Relaxed structures: amorphous Ta67Ge33 oxide

A learned potential made each cell by melting and quenching, and DFT then relaxed it at 0 K.

A cell of the glass, with its volume free (Ge10O70Ta20), relaxed in r2SCAN+rVV10:
100
Lattice="11.3626 0 0 0 11.3626 0 0 0 11.3626" pbc="T T T"
O 8.677 0.492 0.024
Ta 7.693 2.805 0.114
Ta 0.155 3.272 0.107
O 9.563 2.949 0.257
Ge 0.126 6.698 0.355
O 0.124 0.998 0.555
Ta 5.019 1.222 0.73
O 9.831 6.549 0.846
Ta 5.819 5.893 1.137
O 7.121 4.293 1.226
Ge 9.951 0.526 1.323
O 4.225 7.015 1.329
O 3.167 0.626 1.356
O 5.536 10.827 1.392
O 1.184 7.355 1.603
O 6.81 1.851 1.713
O 4.581 2.78 1.676
O 7.174 7.043 1.843
O 10.306 10.298 1.901
O 0.331 3.327 2.001
Ta 2.84 7.67 2.385
Ta 8.909 6.696 2.549
O 3.224 9.475 2.523
O 9.315 1.509 2.602
Ta 6.043 3.282 2.942
O 5.452 5.098 2.881
Ge 4.811 10.203 2.853
O 10.067 7.955 3.139
O 9.415 5.119 3.434
Ge 0.873 3.442 3.626
Ge 10.026 9.71 3.562
O 5.686 8.945 3.664
O 8.258 9.712 3.777
O 2.5 2.809 3.859
O 7.761 3.233 3.896
O 4.543 0.116 3.988
O 1.086 5.139 3.987
O 3.006 6.924 4.035
O 0.325 9.419 4.276
O 5.094 2.638 4.388
O 7.847 6.892 4.37
Ta 9.283 1.936 4.492
O 11.156 2.415 4.498
O 10.257 0.049 4.653
Ta 3.52 1.504 4.765
O 1.968 0.366 4.976
Ta 7.101 8.68 4.957
Ta 8.462 4.941 5.16
Ge 0.51 10.865 5.227
Ta 2.242 5.696 5.451
O 8.038 1.005 5.594
O 9.309 3.419 5.818
O 6.753 4.853 5.996
O 8.799 8.833 6.109
O 3.997 5.483 6.173
O 6.011 7.587 6.195
O 6.597 10.149 6.178
O 1.584 4.133 6.346
O 9.449 5.978 6.422
O 1.426 6.95 6.482
O 3.809 1.727 6.583
Ge 5.592 5.979 6.658
O 0.368 10.44 6.946
Ge 9.267 7.555 7.137
Ta 7.495 0.083 7.187
O 0.223 1.824 7.269
O 9.24 0.574 7.948
O 6.144 1.122 7.862
O 10.753 7.965 7.922
Ta 1.035 3.374 8.036
Ta 11.125 0.242 8.273
O 3.878 11.026 8.266
Ta 4.333 1.676 8.434
O 5.719 6.025 8.435
Ta 0.982 7.172 8.451
O 8.122 7.405 8.459
O 2.599 8.232 8.536
O 2.6 2.669 8.61
O 0.993 5.344 8.591
O 5.079 3.379 8.656
O 7.559 10.221 8.903
O 1.264 0.393 9.429
Ta 3.587 9.591 9.357
O 11.223 3.111 9.544
Ge 5.856 4.654 9.546
O 10.408 10.433 9.728
Ta 7.048 8.133 9.79
O 5.265 8.851 9.759
O 7.44 3.987 9.983
Ge 8.753 10.495 10.208
O 0.549 7.578 10.29
O 3.906 1.149 10.381
O 6.299 1.695 10.673
O 6.729 6.672 10.827
O 2.702 10.11 10.874
O 4.972 4.918 11.039
O 8.186 9.011 11.025
Ta 2.006 0.698 11.244
O 1.921 2.585 11.197
O 0.616 5.079 11.36

A cell of the glass, with its volume free (Ge10O70Ta20), relaxed in r2SCAN+rVV10:
100
Lattice="11.3001 0 0 0 11.3001 0 0 0 11.3001" pbc="T T T"
O 10.263 7.537 0.096
O 10.595 1.607 0.427
Ge 8.921 1.232 0.472
O 7.96 2.76 0.553
O 5.857 8.657 0.599
Ge 3.969 3.784 0.66
O 11.285 10.066 0.769
Ta 0.849 2.571 0.906
O 3.058 10.042 0.897
O 9.33 5.208 1.011
O 2.301 3.918 1.233
Ta 5.739 6.588 1.214
O 5.138 2.768 1.44
O 6.702 4.852 1.409
O 4.195 5.363 1.5
Ta 2.305 6.311 1.599
O 8.738 9.087 1.598
Ge 4.483 9.275 1.57
Ge 1.444 9.662 1.609
O 0.328 5.735 1.699
O 1.79 1.343 1.916
O 4.035 7.582 1.933
O 8.534 0.52 2.028
O 1.488 7.958 1.961
O 11 3.343 2.389
Ta 6.76 3.168 2.538
Ta 10.095 5.174 2.691
O 6.753 7.289 2.683
O 5.243 10.137 2.91
Ta 8.29 8.258 3.215
O 1.515 10.339 3.221
O 6.461 1.497 3.251
O 8.715 3.788 3.296
O 9.51 6.861 3.421
Ge 9.349 0.184 3.499
O 2.193 5.449 3.451
O 10.984 0.895 3.615
O 3.719 1.089 3.689
Ta 1.824 0.795 3.801
O 5.978 4.13 3.952
Ta 5.28 0.217 4.242
O 9.233 9.917 4.184
Ta 10.317 2.701 4.293
O 1.095 2.649 4.388
O 8.829 1.535 4.52
O 10.921 4.7 4.549
O 2.765 8.282 4.682
Ta 1.583 4.504 4.858
O 7.493 8.503 4.971
O 4.321 5.948 5.443
O 3.155 3.541 5.459
O 7.046 11.296 5.458
O 2.051 0.341 5.587
O 5.46 2.127 5.635
Ta 4.904 4.127 5.597
O 4.628 10.7 5.781
Ta 3.151 7.373 6.101
O 10.485 2.613 6.205
O 1.629 5.822 6.243
Ta 8.261 9.681 6.292
Ge 6.64 1.309 6.658
O 9.721 8.58 6.93
O 9.141 0.004 7.021
O 4.373 8.423 7.014
O 7.861 2.427 7.208
O 0.394 10.427 7.208
Ge 1.831 0.069 7.274
Ge 9.461 1.69 7.317
O 5.269 4.326 7.416
O 1.401 7.877 7.486
O 6.89 9.432 7.479
Ta 4.916 10.143 7.72
Ge 11.216 8.88 7.843
O 1.479 1.644 7.886
O 5.803 0.559 7.975
Ge 1.47 6.057 8.127
O 1.212 4.282 8.227
O 3.142 10.694 8.164
O 3.247 6.118 8.32
O 6.166 6.782 8.54
O 10.19 2.103 8.864
Ta 4.909 5.352 9.062
O 0.108 6.485 9.142
Ta 0.673 2.768 9.154
O 10.779 9.281 9.481
O 5.184 9.439 9.494
O 6.505 4.38 9.77
O 9.323 5.15 9.889
Ta 6.398 8.065 9.917
O 8.135 8.736 10.023
O 3.973 4.094 10.245
O 1.703 1.994 10.544
O 4.918 6.654 10.647
O 8.812 11.147 10.746
O 0.168 3.953 10.773
Ta 7.879 4.707 10.948
Ta 10.969 5.894 10.926
O 1.759 6.254 11.129
Ta 9.687 9.385 11.054
O 7.285 6.605 11.203

A cell of the glass, with its volume free (Ge10O70Ta20), relaxed in r2SCAN+rVV10:
100
Lattice="11.3511 0 0 0 11.3511 0 0 0 11.3511" pbc="T T T"
O 3.359 10.058 0.054
Ta 7.368 2.41 0.205
O 7.975 4.116 0.21
Ta 1.205 1.977 0.293
O 10.864 8.308 0.412
O 5.58 2.615 0.773
O 8.437 9.686 0.809
O 8.613 7.002 1.092
O 4.778 8.193 1.153
Ta 4.865 10.143 1.2
O 1.423 0.225 1.313
O 2.668 2.861 1.494
Ta 0.755 7.114 1.469
O 0.022 2.434 1.826
O 4.214 0.497 1.863
O 8.04 1.951 1.943
Ge 4.26 2.194 1.853
O 1.211 5.306 1.984
Ta 9.439 8.58 1.968
O 1.755 8.513 2.099
O 3.855 5.649 2.171
O 6.513 6.555 2.503
Ge 4.851 7.057 2.475
O 10.646 7.151 2.629
O 10.783 9.856 2.56
Ta 1.213 10.458 2.756
Ta 2.574 4.526 2.995
O 5.432 9.907 3.023
O 8.374 4.508 3.077
O 4.242 3.17 3.347
Ge 0.098 2.097 3.524
Ge 8.39 2.797 3.457
O 8.362 8.771 3.505
Ge 7.211 5.613 3.78
O 2.784 10.164 3.842
O 0.657 0.502 3.94
O 4.284 7.65 4.034
O 9.877 2.346 4.249
O 1.271 3.252 4.204
Ge 4.289 9.384 4.268
O 7.124 2.498 4.604
O 5.873 4.847 4.589
O 2.377 5.378 4.603
O 5.017 1.204 4.914
O 8.05 6.486 5.017
Ge 8.785 8.071 5.044
Ta 5.329 3.092 5.108
O 10.526 8.043 5.21
O 4.872 9.813 5.86
O 3.617 3.675 5.995
Ta 1.63 4.146 6.111
Ge 4.792 0.153 6.298
O 0.001 5.292 6.344
O 8.189 9.057 6.358
O 1.713 7.867 6.505
O 3.148 0.674 6.579
Ta 0.075 7.339 6.747
O 8.448 3.419 6.93
O 1.356 2.549 6.988
O 5.785 3.227 7.053
O 9.242 6.685 7.244
O 6.173 0.58 7.347
O 5.033 5.892 7.454
Ta 9.489 4.818 7.623
Ta 7.29 2.057 7.811
O 2.33 4.908 7.796
Ta 4.127 4.24 7.982
O 10.519 8.773 7.97
Ta 8.435 8.391 8.129
Ta 2.33 1.131 8.232
O 8.909 1.075 8.152
O 0.453 0.485 8.297
O 6.8 7.55 8.282
O 3.578 2.516 8.624
O 3.46 10.859 8.643
O 10.893 4.085 8.669
O 0.208 6.671 8.708
O 8.452 5.043 9.108
Ta 5.304 6.711 9.156
O 7.857 9.909 9.188
Ta 10.3 0.563 9.366
O 4.139 8.148 9.438
O 6.903 2.475 9.552
O 1.483 9.136 9.587
O 4.461 5.022 9.701
Ge 3.158 9.58 9.746
O 9.182 7.528 9.84
Ta 11.193 8.325 9.842
Ta 0.486 5.12 10.014
O 10.366 10.205 10.091
O 2.118 1.136 10.245
O 10.897 1.783 10.634
O 6.579 6.431 10.588
O 8.44 0.829 10.822
O 1.448 3.733 10.771
Ge 7.823 10.528 10.807
Ta 8.394 5.976 10.926
O 1.224 6.766 10.907
O 10.354 5.313 11.064
O 6.147 10.751 11.33

A cell of the glass, with its volume free (Ge10O70Ta20), relaxed in r2SCAN+rVV10:
100
Lattice="11.3444 0 0 0 11.3444 0 0 0 11.3444" pbc="T T T"
O 4.561 7.798 0.044
Ta 8.164 1.791 0.145
O 2.724 4.455 0.124
O 6.994 3.187 0.299
O 11.301 4.882 0.371
O 5.174 5.322 0.356
Ge 9.742 9.872 0.408
O 9.531 3.213 0.558
O 4.669 10.14 0.944
Ta 2.825 2.789 1.02
O 0.188 9.758 0.992
O 0.991 2.39 1.085
Ta 5.154 0.581 1.234
Ta 9.608 5.416 1.238
O 4.841 2.606 1.481
O 3.105 0.82 1.599
Ta 6.04 4.362 1.584
O 7.733 5.178 1.667
O 9.645 7.306 1.8
Ta 4.409 8.468 1.785
O 3.496 6.563 1.92
Ta 1.735 10.734 1.885
O 8.39 1.269 1.991
O 2.547 9.047 2.126
O 9.098 9.981 2.129
O 6.103 8.019 2.54
O 6.069 0.104 2.707
O 0.277 0.385 2.683
O 2.606 3.79 2.691
Ge 2.475 5.49 2.845
O 0.978 6.419 2.947
O 10.001 4.892 2.973
O 5.212 4.8 3.281
Ta 9.187 8.354 3.269
Ta 7.963 0.201 3.473
O 2.429 11.016 3.726
O 4.488 9.017 3.95
O 7.742 9.686 4.086
Ge 11.136 1.117 4.177
O 10.971 2.84 4.174
O 8.029 7.281 4.247
O 10.732 8.298 4.332
O 9.548 0.419 4.46
O 8.118 3.867 4.472
O 2.869 5.813 4.522
Ta 6.321 8.33 4.514
O 6.981 1.32 4.629
Ge 9.901 4.179 4.601
Ta 0.849 7.118 4.71
Ge 3.154 9.885 4.776
O 2.03 8.551 5.019
Ta 4.645 5.207 5.197
O 10.994 5.559 5.255
O 5.746 6.672 5.301
Ge 7.068 2.853 5.437
O 0.766 0.783 5.593
O 5.502 3.59 5.695
O 6.077 9.294 6.118
O 3.769 10.62 6.22
O 9.786 3.931 6.486
O 1.288 6.652 6.555
O 0.99 3.556 6.771
O 3.762 5.592 6.825
Ge 0.687 1.861 6.965
O 7.602 2.403 7.026
Ta 0.056 5.162 7.315
Ta 4.88 9.819 7.603
O 10.161 6.647 7.703
O 4.11 8.183 7.728
O 10.427 1.6 7.762
O 2.006 1.348 7.954
Ta 2.703 6.756 7.98
Ta 8.935 3.199 8.095
O 7.794 4.757 8.434
O 9.183 10.678 8.645
O 1.381 5.52 8.678
O 6.389 10.099 8.741
O 7.957 7.9 8.775
O 1.698 8.335 8.771
O 10.299 4.407 8.882
O 3.761 10.844 8.893
Ta 8.835 6.257 8.978
Ge 7.968 9.601 9.333
Ge 10.323 0.555 9.373
O 3.814 6.129 9.389
O 0.527 10.875 9.353
Ta 2.348 0.483 9.579
O 8.741 1.945 9.593
O 0.156 1.974 10.028
O 10.493 8.716 10.435
Ta 1.007 8.975 10.41
O 3.136 1.844 10.6
O 9.064 6.103 10.79
O 8.09 9.51 11.086
O 2.175 10.491 11.137
O 9.75 0.268 11.156
Ta 3.398 6.266 11.179
O 1.825 7.405 11.201
O 6.543 0.685 11.325
Ge 11.21 3.159 11.302

A cell of the glass, with its volume free (Ge10O70Ta20), relaxed in r2SCAN+rVV10:
100
Lattice="11.0778 0 0 0 11.0778 0 0 0 11.0778" pbc="T T T"
O 6.336 2.773 0.019
O 10.684 5.79 0.491
O 2.013 0.844 0.636
Ta 9.785 4.136 0.769
O 5.241 4.988 0.806
Ge 2.676 8.65 0.756
O 5.737 9.404 0.894
O 4.596 0.882 1.144
O 9.017 2.018 1.076
O 3.27 3.263 1.073
O 6.766 6.954 1.075
O 3.581 7.199 1.118
Ge 6.242 0.063 1.185
O 9.54 8.138 1.221
O 1.019 8.369 1.218
Ta 5.199 2.881 1.507
Ta 7.77 8.465 1.605
O 8.341 4.938 1.738
Ta 10.997 7.014 1.851
O 3.179 9.861 1.865
Ge 6.62 5.439 2.027
O 7.796 10.398 1.974
O 6.622 1.437 2.347
Ta 2.88 0.6 2.402
O 10.743 3.768 2.411
O 1.415 5.981 2.548
O 6.165 3.844 2.764
O 1.545 1.887 2.994
Ta 8.486 1.086 3.122
O 10.384 0.578 3.304
O 4.061 2.134 3.26
O 8.016 7.85 3.315
O 6.01 6.269 3.462
Ta 0.041 2.631 3.849
O 10.442 6.732 3.76
O 1.795 10.607 3.872
O 9.073 2.619 3.977
O 4.248 10.883 4.052
Ta 1.473 6.097 4.429
O 4.395 8.304 4.399
O 3.294 5.609 4.521
Ge 4.745 6.603 4.534
O 10.135 9.197 4.536
O 7.96 0.108 4.571
O 1.9 7.924 4.633
Ge 4.632 1.418 4.774
O 0.888 4.051 4.912
Ta 8.975 7.494 4.99
Ta 3.06 9.485 5.03
Ta 0.08 10.638 4.984
O 6.036 2.36 5.221
O 0.198 1.523 5.542
O 8 6.057 5.726
O 7.664 8.729 5.654
O 3.713 1.212 6.247
O 0.615 6.044 6.229
O 5.315 6.418 6.17
O 1.417 9.93 6.228
Ta 7.86 10.418 6.418
O 6.043 10.831 6.567
O 9.931 10.905 6.58
O 9.954 3.449 6.718
O 9.931 7.725 6.698
O 8.117 1.386 6.879
Ge 6.695 2.39 6.853
O 3.745 9.571 6.85
Ta 0.696 4.166 7.074
O 7.388 3.932 7.16
Ta 6.686 5.686 7.185
O 2.617 4.281 7.254
Ta 10.131 1.692 7.374
Ta 4.538 0.26 7.79
O 2.097 7.527 7.809
Ta 0.177 7.189 7.917
O 0.682 2.407 8.073
O 8.224 9.65 8.134
O 5.632 1.838 8.152
O 5.279 4.831 8.314
O 7.415 6.93 8.347
Ta 2.154 9.388 8.328
O 0.277 5.304 8.509
O 2.814 0.146 8.582
O 0.352 9.187 8.55
Ge 3.656 4.342 8.652
Ge 8.498 8.168 8.992
O 9.323 1.46 9.137
O 5.291 10.123 9.127
O 3.255 2.78 9.418
O 9.938 7.328 9.385
O 5.112 7.375 9.866
O 3.14 5.405 9.987
O 2.743 9.023 10.135
Ge 5.829 8.918 10.235
O 8.717 3.827 10.294
O 7.605 8.682 10.447
Ta 8.095 1.995 10.512
O 7.101 0.372 10.743
Ta 2.098 2.542 10.912
O 0.421 3.287 10.995
Ge 4.353 6.22 10.969

A cell of the glass, with its volume free (Ge9O68Ta20), relaxed in r2SCAN+rVV10:
97
Lattice="10.9887 0 0 0 10.9887 0 0 0 10.9887" pbc="T T T"
Ta 2.755 0.292 0.166
O 4.124 9.812 0.204
O 6.801 0.483 0.545
O 0.742 0.14 0.594
Ge 6.861 7.23 0.611
O 2.639 4.477 0.747
O 2.981 7.318 0.664
Ge 1.827 6.04 0.865
O 0.445 8.514 0.941
Ge 6.644 2.128 0.988
O 0.406 2.781 1.168
O 2.965 1.697 1.397
O 8.365 6.815 1.415
O 9.282 10.11 1.38
Ge 3.814 8.638 1.453
Ge 2.027 3.151 1.734
O 5.464 7.415 1.654
O 8.11 2.445 1.97
O 2.55 10.116 2.035
O 5.338 2.439 2.145
Ta 0.104 9.989 2.095
O 1.074 6.055 2.438
O 10.455 0.8 2.952
Ge 8.834 7.278 3.041
O 4.096 8.569 3.231
O 10.004 8.579 3.306
O 2.104 3.64 3.411
O 6.088 5.157 3.387
Ta 8.869 1.575 3.478
Ta 5.627 3.339 3.742
O 9.612 5.859 3.711
O 3.585 6.042 3.654
Ta 5.261 6.899 3.676
O 7.273 7.643 3.812
O 7.917 0.052 3.876
O 1.04 9.778 3.868
O 4.993 10.965 3.938
Ta 3.165 10.4 4.02
Ta 1.741 5.784 4.182
O 2.526 1.103 4.549
O 6.862 2.218 4.512
O 9.235 3.044 4.688
O 4.222 3.072 4.804
O 1.049 7.301 4.91
O 0.516 4.57 5.045
Ta 6.438 0.229 5.271
Ta 9.548 4.771 5.297
Ta 10.866 8.927 5.262
Ta 2.256 2.911 5.379
O 5.493 7.098 5.511
O 3.145 9.416 5.606
O 7.962 5.776 5.701
O 9.224 8.116 5.736
O 6.759 9.467 5.821
O 10.417 10.748 5.791
O 2.81 4.91 5.89
O 0.594 2.216 5.986
Ta 7.365 7.63 5.986
O 5.022 0.639 6.437
O 7.821 0.99 6.533
Ge 0.45 0.714 6.854
O 0.834 8.9 6.859
O 2.977 2.47 7.057
O 9.946 4.774 7.181
O 2.025 0.118 7.394
Ta 2.665 9.003 7.502
Ge 3.06 5.411 7.59
O 3.161 7.176 7.592
Ta 3.882 0.969 7.947
O 6.895 4.975 7.934
O 7.413 7.656 7.883
O 4.111 9.994 8.128
O 10.416 1.122 8.237
O 5.34 2.269 8.188
Ta 8.445 1.211 8.259
O 1.568 4.92 8.314
O 10.939 7.173 8.45
O 4.314 4.74 8.592
Ta 10.756 5.26 8.821
O 7.75 2.789 8.853
Ge 7.581 6.256 8.895
Ta 5.935 3.755 9.025
O 7.583 10.739 8.976
O 1.771 9.199 9.374
O 10.635 3.551 9.718
O 9.064 5.876 9.659
O 1.677 1.418 9.809
O 4.02 0.952 9.873
O 9.732 9.314 9.885
Ta 0.26 8.259 9.97
O 6.432 6.187 10.263
O 9.262 1.076 10.45
Ta 0.003 1.886 10.501
O 0.636 6.268 10.597
Ta 8.209 10.306 10.81
O 6.187 3.4 10.882
O 7.107 8.787 10.904
